Relaxed structures: P63/mmc TaS2(0001) on Fd-3m PrPt2(111)

3 cells of TaS2(0001) on 1 of PrPt2(111), with [01-10] along [10-1]; the film is strained by −4.5% and −4.5% in the plane and +3.2% along its normal. The learned potential PET-MAD placed the film on the substrate, for up to three pairs of terminations. DFT then relaxed up to 6 Å on each side of the interface, with the rest of the substrate held and the rest of the film rigid, and the same atoms of each slab alone.

The interface (6 Pr, 12 Pt, 12 S and 6 Ta atoms), relaxed in r2SCAN+rVV10:
36
Lattice="5.4933 0 0 -2.7467 4.7574 0 0 0 38.4" pbc="T T F"
Pr -0.001 0.01 7.216
Pt 2.753 0.015 8.733
Pt 1.394 2.377 8.736
Pt 4.121 2.371 8.729
Pr 0.001 0.004 10.498
Pt 0 3.171 11.006
Pr 2.744 1.589 11.571
Pt 0 1.586 13.262
Pt -1.373 3.964 13.262
Pt 1.373 3.964 13.262
Pr 2.747 1.585 14.953
Pt 2.747 4.756 15.48
Pr -0.005 3.176 16.064
Pt 1.377 0.787 17.677
Pt 4.121 0.795 17.673
Pt 2.745 3.169 17.678
Pr 0.007 3.159 19.482
Pt 2.75 1.582 19.884
S 0.894 1.54 21.614
S -1.844 3.2 21.612
S 0.963 4.74 21.616
Ta 0.004 3.159 23.246
Ta 2.752 1.574 23.26
Ta 2.75 4.745 23.268
S 0.927 1.581 24.846
S 3.67 3.151 24.847
S 0.913 4.747 24.847
S 4.58 1.544 27.789
S 1.833 3.13 27.789
S -0.913 4.716 27.789
Ta 2.748 1.545 29.386
Ta 0.001 3.131 29.386
Ta 2.748 4.717 29.386
S 4.581 1.545 30.993
S 1.835 3.131 30.993
S -0.912 4.717 30.993

The strained slab of P63/mmc TaS2(0001) alone (12 S and 6 Ta atoms), relaxed in r2SCAN+rVV10:
18
Lattice="5.4933 0 0 -2.7467 4.7574 0 0 0 23.04" pbc="T T F"
S 0.957 1.524 6.84
S -1.79 3.11 6.84
S 0.957 4.695 6.84
Ta 2.792 1.532 8.445
Ta 0.046 3.118 8.445
Ta -2.701 4.704 8.445
S 0.959 1.528 10.043
S -1.788 3.114 10.043
S 0.959 4.699 10.043
S 4.608 1.527 13.023
S 1.861 3.113 13.023
S -0.885 4.699 13.023
Ta 2.776 1.529 14.619
Ta 0.029 3.114 14.619
Ta 2.776 4.7 14.619
S 4.609 1.528 16.227
S 1.863 3.114 16.227
S -0.884 4.7 16.227

The interface (6 Pr, 12 Pt, 12 S and 6 Ta atoms), relaxed in r2SCAN+rVV10:
36
Lattice="5.4933 0 0 -2.7467 4.7574 0 0 0 38.4" pbc="T T F"
Pt 0.013 3.194 6.929
Pr 2.744 1.591 7.216
Pt -0.008 1.586 9.144
Pt -1.368 3.97 9.149
Pt 1.38 3.956 9.153
Pr 2.746 1.585 10.758
Pt 2.746 4.755 11.381
Pr -0.004 3.171 11.935
Pt 1.373 0.793 13.619
Pt 4.12 0.793 13.619
Pt 2.747 3.172 13.619
Pr -0.002 3.168 15.284
Pt 2.74 1.585 15.849
Pr 2.733 4.756 16.456
Pt 1.311 2.34 18.031
Pt -1.394 2.424 18.034
Pt 0.026 4.731 18.029
Pr 2.701 4.713 19.863
S 0.879 1.576 21.979
S 3.627 3.092 21.979
S 0.822 4.711 21.977
Ta 2.69 1.54 23.619
Ta -0.055 3.128 23.619
Ta 2.692 4.713 23.589
S 0.854 1.532 25.203
S 3.601 3.132 25.202
S 0.868 4.711 25.202
S 4.498 1.51 28.14
S 1.752 3.096 28.14
S -0.995 4.682 28.14
Ta 2.666 1.512 29.737
Ta -0.08 3.097 29.737
Ta 2.666 4.683 29.737
S 4.5 1.511 31.345
S 1.753 3.097 31.345
S -0.994 4.683 31.345

The interface (6 Pr, 12 Pt, 12 S and 6 Ta atoms), relaxed in r2SCAN+rVV10:
36
Lattice="5.4933 0 0 -2.7467 4.7574 0 0 0 36" pbc="T T F"
Pt 2.746 0.033 6.505
Pt 1.397 2.371 6.5
Pt 4.099 2.37 6.501
Pr 5.491 0.003 7.572
Pt -0.001 3.169 8.693
Pr 2.743 1.587 9.178
Pt 0 1.586 10.898
Pt -1.373 3.964 10.898
Pt 1.373 3.964 10.898
Pr 2.747 1.586 12.58
Pt -0.002 0.003 13.098
Pr -0.005 3.174 13.819
Pt 1.372 0.807 15.302
Pt 4.103 0.786 15.317
Pt 2.757 3.165 15.3
Pt 2.724 1.596 17.501
Pr -0.009 3.173 17.591
Pr 2.75 4.75 17.911
S 0.939 1.592 20.044
S 3.681 3.123 20.042
S 0.89 4.74 20.045
Ta 2.753 1.565 21.703
Ta 0.006 3.149 21.691
Ta 2.751 4.737 21.666
S 0.916 1.56 23.283
S 3.664 3.159 23.281
S 0.929 4.734 23.283
S 4.574 1.549 26.229
S 1.828 3.135 26.229
S -0.919 4.721 26.229
Ta 2.742 1.55 27.826
Ta -0.005 3.136 27.826
Ta 2.742 4.722 27.826
S 4.576 1.55 29.433
S 1.829 3.136 29.433
S -0.918 4.722 29.433
